Relaxed structures: P63/mmc BN(0001) on P-4m2 HgCdTe2(100) [zincblende (110)]

17 cells of BN(0001) on 3 of HgCdTe2(100), with [5-4-10] along [001]; the film is strained by +0.9% and −2.5% in the plane and −0.1% along its normal. The learned potential PET-MAD placed the film on the substrate, for up to three pairs of terminations. DFT then relaxed up to 6 Å on each side of the interface, with the rest of the substrate held and the rest of the film rigid, and the same atoms of each slab alone.

The interface (102 B, 15 Cd, 15 Hg, 102 N and 30 Te atoms), relaxed in r2SCAN+rVV10:
264
Lattice="0 6.5552 0 -13.8267 0 0 0 0 56" pbc="T T F"
Te -11.525 4.779 7.441
Te -6.916 4.779 7.441
Te -2.307 4.779 7.441
Hg -9.219 6.106 8.24
Hg -4.61 6.106 8.24
Hg -0.001 6.106 8.24
Cd -11.52 3.359 9.881
Cd -6.911 3.359 9.881
Cd -2.302 3.359 9.881
Te -13.825 1.704 9.983
Te -9.216 1.704 9.983
Te -4.607 1.704 9.983
Hg -9.218 0 12.264
Hg -4.609 0 12.264
Hg 0 0 12.264
Te -11.522 4.909 12.264
Te -6.913 4.909 12.264
Te -2.304 4.909 12.264
Te -9.218 1.646 14.568
Te -4.609 1.646 14.568
Te 0 1.646 14.568
Cd -11.522 3.278 14.568
Cd -6.913 3.278 14.568
Cd -2.304 3.278 14.568
Hg -9.218 0 16.872
Hg -4.609 0 16.872
Hg 0 0 16.872
Te -11.522 4.909 16.872
Te -6.913 4.909 16.872
Te -2.304 4.909 16.872
Te -9.218 1.646 19.177
Te -4.609 1.646 19.177
Te 0 1.646 19.177
Cd -11.522 3.278 19.177
Cd -6.913 3.278 19.177
Cd -2.304 3.278 19.177
Hg -9.218 0 21.481
Hg -4.609 0 21.481
Hg 0 0 21.481
Te -11.522 4.909 21.481
Te -6.913 4.909 21.481
Te -2.304 4.909 21.481
Te -9.218 1.646 23.786
Te -4.609 1.646 23.786
Te 0 1.646 23.786
Cd -11.522 3.278 23.786
Cd -6.913 3.278 23.786
Cd -2.304 3.278 23.786
Te -11.497 4.979 26.045
Te -6.898 4.981 26.044
Te -2.278 4.979 26.043
Hg -13.796 0.116 26.191
Hg -9.196 0.135 26.208
Hg -4.589 0.109 26.194
Cd -11.495 2.869 27.832
Cd -6.883 2.865 27.826
Cd -2.27 2.856 27.815
Te -13.794 1.521 28.6
Te -9.19 1.532 28.616
Te -4.578 1.53 28.596
B -3.974 0.118 32.047
N -11.829 1.795 32.041
B -3.161 2.432 32.041
N -6.947 2.565 32.037
B -0.721 2.815 32.043
N -4.507 2.951 32.048
B -12.11 3.203 32.022
N -2.066 3.337 32.01
B -9.669 3.587 32.034
N -13.455 3.722 32.014
B -7.228 3.974 32.025
N -11.015 4.107 32
B -4.788 4.36 32.028
N -8.574 4.492 32.013
B -2.348 4.747 32.011
N -6.133 4.879 32.019
B -13.737 5.131 32.015
N -3.694 5.264 32.017
B -11.296 5.518 32.017
N -1.255 5.652 32.014
B -8.856 5.902 32.029
N -12.643 6.035 32.024
N -10.202 6.421 32.037
N -7.761 0.252 32.053
B -1.535 0.505 32.053
N -5.32 0.636 32.081
B -12.922 0.889 32.051
N -2.881 1.024 32.051
B -10.483 1.274 32.054
N -0.441 1.408 32.092
B -8.042 1.66 32.061
B -5.601 2.045 32.059
N -9.389 2.179 32.08
B -6.415 6.289 32.051
N -3.981 0.12 35.334
B -7.767 0.253 35.334
N -1.542 0.505 35.334
B -5.327 0.639 35.334
N -12.929 0.89 35.335
B -2.887 1.025 35.334
N -10.49 1.276 35.334
B -0.448 1.41 35.333
N -8.048 1.662 35.334
B -11.836 1.795 35.333
N -5.608 2.048 35.334
B -9.395 2.181 35.333
N -3.168 2.433 35.334
B -6.953 2.567 35.334
N -0.73 2.818 35.333
B -4.513 2.952 35.333
N -12.117 3.204 35.329
B -2.075 3.338 35.332
N -9.676 3.59 35.331
B -13.462 3.724 35.33
N -7.235 3.976 35.331
B -11.021 4.108 35.331
N -4.795 4.361 35.332
B -8.581 4.495 35.332
N -2.355 4.747 35.33
B -6.141 4.881 35.333
N -13.742 5.133 35.33
B -3.701 5.266 35.332
N -11.303 5.517 35.331
B -1.261 5.651 35.332
N -8.862 5.904 35.333
B -12.648 6.037 35.333
N -6.421 6.29 35.334
B -10.208 6.423 35.333
B -3.932 0.141 38.566
N -7.718 0.274 38.566
B -1.492 0.526 38.566
N -5.278 0.659 38.566
B -12.879 0.912 38.566
N -2.838 1.045 38.566
B -10.439 1.298 38.566
N -0.398 1.431 38.566
B -7.999 1.683 38.566
N -11.785 1.816 38.566
B -5.559 2.069 38.566
N -9.345 2.202 38.566
B -3.119 2.454 38.566
N -6.905 2.587 38.566
B -0.679 2.84 38.566
N -4.465 2.973 38.566
B -12.066 3.225 38.566
N -2.025 3.359 38.566
B -9.626 3.611 38.566
N -13.411 3.744 38.566
B -7.186 3.997 38.566
N -10.971 4.13 38.566
B -4.746 4.382 38.566
N -8.531 4.516 38.566
B -2.306 4.768 38.566
N -6.091 4.901 38.566
B -13.692 5.154 38.566
N -3.651 5.287 38.566
B -11.252 5.539 38.566
N -1.211 5.672 38.566
B -8.812 5.925 38.566
N -12.598 6.058 38.566
B -6.372 6.31 38.566
N -10.158 6.444 38.566
N -3.935 0.14 41.798
B -7.72 0.274 41.798
N -1.495 0.525 41.798
B -5.28 0.659 41.798
N -12.881 0.911 41.798
B -2.84 1.045 41.798
N -10.441 1.297 41.798
B -0.4 1.43 41.798
N -8.001 1.682 41.798
B -11.787 1.816 41.798
N -5.561 2.068 41.798
B -9.347 2.201 41.798
N -3.121 2.454 41.798
B -6.907 2.587 41.798
N -0.681 2.839 41.798
B -4.467 2.973 41.798
N -12.068 3.225 41.798
B -2.027 3.358 41.798
N -9.628 3.61 41.798
B -13.414 3.744 41.798
N -7.188 3.996 41.798
B -10.974 4.13 41.798
N -4.748 4.381 41.798
B -8.534 4.515 41.798
N -2.308 4.767 41.798
B -6.094 4.901 41.798
N -13.695 5.153 41.798
B -3.654 5.286 41.798
N -11.255 5.538 41.798
B -1.214 5.672 41.798
N -8.815 5.924 41.798
B -12.6 6.057 41.798
N -6.375 6.309 41.798
B -10.16 6.443 41.798
B -3.926 0.142 45.124
N -7.712 0.276 45.126
B -1.486 0.528 45.124
N -5.272 0.662 45.126
B -12.873 0.914 45.124
N -2.832 1.047 45.126
B -10.433 1.299 45.124
N -0.392 1.433 45.126
B -7.993 1.685 45.124
N -11.778 1.819 45.126
B -5.553 2.07 45.124
N -9.338 2.204 45.126
B -3.113 2.456 45.124
N -6.898 2.59 45.126
B -0.673 2.841 45.124
N -4.458 2.975 45.126
B -12.059 3.227 45.124
N -2.018 3.361 45.126
B -9.619 3.613 45.124
N -13.405 3.747 45.126
B -7.179 3.998 45.124
N -10.965 4.132 45.126
B -4.739 4.384 45.124
N -8.525 4.518 45.126
B -2.299 4.769 45.124
N -6.085 4.903 45.126
B -13.686 5.155 45.124
N -3.645 5.289 45.126
B -11.246 5.541 45.124
N -1.205 5.675 45.126
B -8.806 5.926 45.124
N -12.592 6.06 45.126
B -6.366 6.312 45.124
N -10.152 6.446 45.126
N -3.936 0.14 48.453
B -7.721 0.273 48.454
N -1.496 0.525 48.453
B -5.281 0.659 48.454
N -12.882 0.911 48.453
B -2.841 1.044 48.454
N -10.442 1.296 48.453
B -0.401 1.43 48.454
N -8.002 1.682 48.453
B -11.788 1.815 48.454
N -5.562 2.068 48.453
B -9.348 2.201 48.454
N -3.122 2.453 48.453
B -6.908 2.587 48.454
N -0.682 2.839 48.453
B -4.468 2.972 48.454
N -12.069 3.224 48.453
B -2.028 3.358 48.454
N -9.629 3.61 48.453
B -13.415 3.743 48.454
N -7.189 3.996 48.453
B -10.975 4.129 48.454
N -4.749 4.381 48.453
B -8.535 4.515 48.454
N -2.309 4.767 48.453
B -6.095 4.9 48.454
N -13.696 5.152 48.453
B -3.655 5.286 48.454
N -11.256 5.538 48.453
B -1.215 5.671 48.454
N -8.816 5.924 48.453
B -12.601 6.057 48.454
N -6.376 6.309 48.453
B -10.161 6.443 48.454

The strained slab of P63/mmc BN(0001) alone (102 B and 102 N atoms), relaxed in r2SCAN+rVV10:
204
Lattice="0 6.5552 0 -13.8267 0 0 0 0 30.24" pbc="T T F"
B -3.919 0.171 6.854
N -7.705 0.304 6.854
B -1.479 0.556 6.854
N -5.265 0.69 6.854
B -12.866 0.942 6.854
N -2.825 1.076 6.854
B -10.426 1.328 6.854
N -0.386 1.461 6.854
B -7.985 1.713 6.854
N -11.772 1.847 6.854
B -5.545 2.099 6.854
N -9.332 2.232 6.854
B -3.106 2.484 6.854
N -6.892 2.618 6.854
B -0.665 2.87 6.854
N -4.452 3.004 6.854
B -12.052 3.256 6.854
N -2.012 3.389 6.854
B -9.612 3.641 6.854
N -13.399 3.775 6.854
B -7.172 4.027 6.854
N -10.959 4.16 6.854
B -4.732 4.412 6.854
N -8.519 4.546 6.854
B -2.292 4.798 6.854
N -6.079 4.931 6.854
B -13.679 5.184 6.854
N -3.639 5.317 6.854
B -11.239 5.569 6.854
N -1.199 5.703 6.854
B -8.799 5.955 6.854
N -12.585 6.088 6.854
B -6.359 6.34 6.854
N -10.145 6.474 6.854
N -3.945 0.151 10.162
B -7.731 0.285 10.162
N -1.506 0.537 10.162
B -5.291 0.67 10.162
N -12.892 0.922 10.162
B -2.851 1.056 10.162
N -10.452 1.308 10.162
B -0.411 1.442 10.162
N -8.012 1.694 10.162
B -11.798 1.827 10.162
N -5.572 2.079 10.162
B -9.358 2.213 10.162
N -3.132 2.465 10.162
B -6.918 2.599 10.162
N -0.692 2.85 10.162
B -4.478 2.984 10.162
N -12.079 3.236 10.162
B -2.038 3.37 10.162
N -9.639 3.622 10.162
B -13.425 3.755 10.162
N -7.199 4.007 10.162
B -10.985 4.141 10.162
N -4.759 4.393 10.162
B -8.545 4.526 10.162
N -2.319 4.778 10.162
B -6.104 4.912 10.162
N -13.706 5.164 10.162
B -3.665 5.298 10.162
N -11.266 5.549 10.162
B -1.225 5.683 10.162
N -8.826 5.935 10.162
B -12.611 6.069 10.162
N -6.386 6.321 10.162
B -10.171 6.454 10.162
B -3.941 0.163 13.499
N -7.726 0.296 13.499
B -1.5 0.549 13.499
N -5.286 0.682 13.499
B -12.887 0.934 13.499
N -2.846 1.068 13.499
B -10.447 1.32 13.499
N -0.406 1.453 13.499
B -8.007 1.706 13.499
N -11.793 1.839 13.499
B -5.567 2.091 13.499
N -9.353 2.224 13.499
B -3.127 2.477 13.499
N -6.913 2.61 13.499
B -0.687 2.862 13.499
N -4.473 2.996 13.499
B -12.074 3.248 13.499
N -2.033 3.381 13.499
B -9.634 3.634 13.499
N -13.42 3.767 13.499
B -7.194 4.019 13.499
N -10.98 4.152 13.499
B -4.754 4.405 13.499
N -8.54 4.538 13.499
B -2.314 4.79 13.499
N -6.1 4.924 13.499
B -13.701 5.176 13.499
N -3.66 5.309 13.499
B -11.261 5.562 13.499
N -1.22 5.695 13.499
B -8.821 5.947 13.499
N -12.606 6.08 13.499
B -6.381 6.333 13.499
N -10.166 6.466 13.499
N -3.943 0.163 16.73
B -7.729 0.296 16.73
N -1.503 0.548 16.73
B -5.289 0.682 16.73
N -12.89 0.934 16.73
B -2.849 1.067 16.73
N -10.45 1.319 16.73
B -0.409 1.453 16.73
N -8.01 1.705 16.73
B -11.795 1.839 16.73
N -5.57 2.091 16.73
B -9.355 2.224 16.73
N -3.13 2.476 16.73
B -6.915 2.61 16.73
N -0.69 2.862 16.73
B -4.475 2.995 16.73
N -12.076 3.247 16.73
B -2.035 3.381 16.73
N -9.636 3.633 16.73
B -13.422 3.767 16.73
N -7.196 4.019 16.73
B -10.982 4.152 16.73
N -4.756 4.404 16.73
B -8.542 4.538 16.73
N -2.316 4.79 16.73
B -6.102 4.923 16.73
N -13.703 5.175 16.73
B -3.662 5.309 16.73
N -11.263 5.561 16.73
B -1.222 5.694 16.73
N -8.823 5.947 16.73
B -12.609 6.08 16.73
N -6.383 6.332 16.73
B -10.169 6.466 16.73
B -3.934 0.165 20.057
N -7.72 0.299 20.058
B -1.494 0.55 20.057
N -5.28 0.684 20.058
B -12.881 0.936 20.057
N -2.84 1.07 20.058
B -10.441 1.322 20.057
N -0.4 1.456 20.058
B -8.001 1.707 20.057
N -11.787 1.841 20.058
B -5.561 2.093 20.057
N -9.347 2.227 20.058
B -3.121 2.478 20.057
N -6.907 2.612 20.058
B -0.681 2.864 20.057
N -4.467 2.998 20.058
B -12.068 3.25 20.057
N -2.027 3.384 20.058
B -9.628 3.635 20.057
N -13.413 3.769 20.058
B -7.188 4.021 20.057
N -10.973 4.155 20.058
B -4.748 4.407 20.057
N -8.533 4.54 20.058
B -2.308 4.792 20.057
N -6.093 4.926 20.058
B -13.694 5.178 20.057
N -3.653 5.312 20.058
B -11.254 5.563 20.057
N -1.213 5.697 20.058
B -8.814 5.949 20.057
N -12.6 6.083 20.058
B -6.374 6.335 20.057
N -10.16 6.468 20.058
N -3.944 0.162 23.386
B -7.73 0.296 23.386
N -1.504 0.548 23.386
B -5.29 0.681 23.386
N -12.891 0.933 23.386
B -2.85 1.067 23.386
N -10.45 1.319 23.386
B -0.41 1.452 23.386
N -8.011 1.705 23.386
B -11.796 1.838 23.386
N -5.571 2.09 23.386
B -9.356 2.224 23.386
N -3.131 2.476 23.386
B -6.916 2.609 23.386
N -0.691 2.861 23.386
B -4.476 2.995 23.386
N -12.077 3.247 23.386
B -2.036 3.38 23.386
N -9.637 3.633 23.386
B -13.423 3.766 23.386
N -7.197 4.018 23.386
B -10.983 4.152 23.386
N -4.757 4.404 23.386
B -8.543 4.537 23.386
N -2.317 4.789 23.386
B -6.103 4.923 23.386
N -13.704 5.175 23.386
B -3.663 5.308 23.386
N -11.264 5.561 23.386
B -1.223 5.694 23.386
N -8.824 5.946 23.386
B -12.61 6.08 23.386
N -6.384 6.332 23.386
B -10.17 6.465 23.386

The interface (102 B, 15 Cd, 15 Hg, 102 N and 30 Te atoms), relaxed in r2SCAN+rVV10:
264
Lattice="0 6.5552 0 -13.8267 0 0 0 0 56" pbc="T T F"
Te -13.823 1.51 7.439
Te -9.214 1.51 7.439
Te -4.606 1.51 7.439
Cd -11.519 2.846 8.259
Cd -6.91 2.846 8.259
Cd -2.301 2.846 8.259
Hg -13.824 0.12 9.862
Hg -9.215 0.12 9.862
Hg -4.606 0.12 9.862
Te -11.521 4.975 10.03
Te -6.913 4.975 10.03
Te -2.304 4.975 10.03
Te -9.218 1.646 12.284
Te -4.609 1.646 12.284
Te 0 1.646 12.284
Cd -11.522 3.278 12.284
Cd -6.913 3.278 12.284
Cd -2.304 3.278 12.284
Hg -9.218 0 14.589
Hg -4.609 0 14.589
Hg 0 0 14.589
Te -11.522 4.909 14.589
Te -6.913 4.909 14.589
Te -2.304 4.909 14.589
Te -9.218 1.646 16.893
Te -4.609 1.646 16.893
Te 0 1.646 16.893
Cd -11.522 3.278 16.893
Cd -6.913 3.278 16.893
Cd -2.304 3.278 16.893
Hg -9.218 0 19.198
Hg -4.609 0 19.198
Hg 0 0 19.198
Te -11.522 4.909 19.198
Te -6.913 4.909 19.198
Te -2.304 4.909 19.198
Te -9.218 1.646 21.502
Te -4.609 1.646 21.502
Te 0 1.646 21.502
Cd -11.522 3.278 21.502
Cd -6.913 3.278 21.502
Cd -2.304 3.278 21.502
Hg -9.218 0 23.806
Hg -4.609 0 23.806
Hg 0 0 23.806
Te -11.522 4.909 23.806
Te -6.913 4.909 23.806
Te -2.304 4.909 23.806
Te -9.249 1.709 26.069
Te -4.641 1.705 26.073
Te -0.033 1.699 26.077
Cd -11.559 3.353 26.186
Cd -6.944 3.358 26.19
Cd -2.336 3.354 26.188
Hg -9.27 6.115 27.818
Hg -4.662 6.112 27.828
Hg -0.051 6.104 27.834
Te -11.565 4.788 28.59
Te -6.966 4.794 28.593
Te -2.358 4.79 28.594
N -0.329 0.116 32.005
B -7.929 0.368 32.031
N -11.715 0.501 32.01
B -5.489 0.753 32.015
N -9.275 0.887 32.004
B -3.05 1.139 32.014
N -6.835 1.272 32.01
B -0.609 1.526 32.001
N -4.396 1.659 32.003
B -11.995 1.911 32.011
N -1.955 2.044 32.005
B -9.556 2.297 32.016
N -13.341 2.43 32.005
B -7.116 2.682 32.028
N -10.902 2.815 32.026
B -4.677 3.068 32.036
N -8.461 3.202 32.028
B -2.236 3.453 32.036
B -13.623 3.839 32.047
B -11.183 4.224 32.05
B -3.862 5.38 32.044
B -1.423 5.766 32.037
N -5.208 5.9 32.031
B -12.809 6.152 32.033
N -2.769 6.286 32.035
B -10.369 6.538 32.026
N -6.022 3.586 32.056
N -3.582 3.972 32.052
N -1.142 4.358 32.058
B -8.742 4.61 32.054
N -12.529 4.744 32.072
B -6.303 4.995 32.056
N -10.088 5.13 32.053
N -7.648 5.515 32.073
B -0.417 0.133 35.331
N -8.019 0.385 35.331
B -11.804 0.518 35.33
N -5.578 0.77 35.331
B -9.365 0.904 35.331
N -3.139 1.156 35.331
B -6.924 1.289 35.331
N -0.698 1.542 35.33
B -4.484 1.675 35.332
N -12.085 1.927 35.33
B -2.044 2.061 35.332
N -9.646 2.313 35.331
B -13.431 2.447 35.331
N -7.205 2.698 35.333
B -10.992 2.833 35.332
N -4.765 3.084 35.334
B -8.55 3.217 35.333
N -2.325 3.47 35.333
B -6.111 3.603 35.334
N -13.712 3.855 35.333
B -3.671 3.989 35.334
N -11.272 4.241 35.334
B -1.231 4.374 35.332
N -8.832 4.625 35.334
B -12.618 4.76 35.332
N -6.392 5.012 35.335
B -10.177 5.145 35.332
N -3.952 5.398 35.333
B -7.738 5.531 35.333
N -1.512 5.783 35.331
B -5.298 5.916 35.333
N -12.898 6.169 35.33
B -2.858 6.302 35.331
N -10.459 6.554 35.33
B -10.433 0.023 38.563
N -0.392 0.156 38.563
B -7.993 0.408 38.563
N -11.779 0.541 38.563
B -5.553 0.794 38.563
N -9.339 0.927 38.563
B -3.113 1.179 38.563
N -6.899 1.313 38.563
B -0.673 1.565 38.563
N -4.459 1.698 38.563
B -12.06 1.951 38.563
N -2.019 2.084 38.563
B -9.62 2.336 38.563
N -13.406 2.47 38.563
B -7.18 2.722 38.563
N -10.966 2.855 38.563
B -4.74 3.107 38.563
N -8.526 3.241 38.563
B -2.3 3.493 38.563
N -6.086 3.626 38.563
B -13.687 3.879 38.563
N -3.646 4.012 38.563
B -11.247 4.264 38.563
N -1.206 4.397 38.563
B -8.807 4.65 38.563
N -12.592 4.783 38.563
B -6.367 5.035 38.563
N -10.152 5.169 38.563
B -3.927 5.421 38.563
N -7.712 5.554 38.563
B -1.487 5.807 38.563
N -5.272 5.94 38.563
B -12.873 6.192 38.563
N -2.832 6.325 38.563
N -10.436 0.022 41.794
B -0.395 0.155 41.794
N -7.996 0.407 41.794
B -11.781 0.541 41.794
N -5.556 0.793 41.794
B -9.341 0.927 41.794
N -3.116 1.179 41.794
B -6.902 1.312 41.794
N -0.676 1.564 41.794
B -4.462 1.698 41.794
N -12.062 1.95 41.794
B -2.022 2.083 41.794
N -9.622 2.336 41.794
B -13.408 2.469 41.794
N -7.182 2.721 41.794
B -10.968 2.855 41.794
N -4.742 3.107 41.794
B -8.528 3.24 41.794
N -2.302 3.492 41.794
B -6.088 3.626 41.794
N -13.689 3.878 41.794
B -3.648 4.011 41.794
N -11.249 4.263 41.794
B -1.208 4.397 41.794
N -8.809 4.649 41.794
B -12.595 4.783 41.794
N -6.369 5.035 41.794
B -10.155 5.168 41.794
N -3.929 5.42 41.794
B -7.715 5.554 41.794
N -1.489 5.806 41.794
B -5.275 5.939 41.794
N -12.876 6.191 41.794
B -2.835 6.325 41.794
B -10.427 0.024 45.12
N -0.386 0.158 45.122
B -7.987 0.41 45.12
N -11.773 0.544 45.122
B -5.547 0.795 45.12
N -9.333 0.929 45.122
B -3.107 1.181 45.12
N -6.893 1.315 45.122
B -0.667 1.567 45.12
N -4.453 1.701 45.122
B -12.054 1.952 45.12
N -2.013 2.086 45.122
B -9.614 2.338 45.12
N -13.4 2.472 45.122
B -7.174 2.723 45.12
N -10.96 2.857 45.122
B -4.734 3.109 45.12
N -8.52 3.243 45.122
B -2.294 3.495 45.12
N -6.08 3.629 45.122
B -13.68 3.88 45.12
N -3.64 4.014 45.122
B -11.24 4.266 45.12
N -1.2 4.4 45.122
B -8.8 4.651 45.12
N -12.586 4.785 45.122
B -6.36 5.037 45.12
N -10.146 5.171 45.122
B -3.92 5.423 45.12
N -7.706 5.557 45.122
B -1.48 5.808 45.12
N -5.266 5.942 45.122
B -12.867 6.194 45.12
N -2.826 6.328 45.122
N -10.437 0.022 48.449
N -7.997 0.407 48.449
N -5.557 0.793 48.449
N -3.117 1.178 48.449
N -0.677 1.564 48.449
N -12.063 1.95 48.449
N -9.623 2.335 48.449
N -7.183 2.721 48.449
N -4.743 3.106 48.449
N -2.303 3.492 48.449
N -13.69 3.878 48.449
N -11.25 4.263 48.449
N -8.81 4.649 48.449
N -6.37 5.034 48.449
N -3.93 5.42 48.449
N -1.49 5.806 48.449
N -12.877 6.191 48.449
B -0.396 0.155 48.45
B -11.783 0.541 48.45
B -9.342 0.926 48.45
B -6.902 1.312 48.45
B -4.463 1.697 48.45
B -2.022 2.083 48.45
B -13.409 2.469 48.45
B -10.969 2.854 48.45
B -8.529 3.24 48.45
B -6.089 3.625 48.45
B -3.649 4.011 48.45
B -1.209 4.397 48.45
B -12.596 4.782 48.45
B -10.156 5.168 48.45
B -7.716 5.553 48.45
B -5.276 5.939 48.45
B -2.836 6.325 48.45
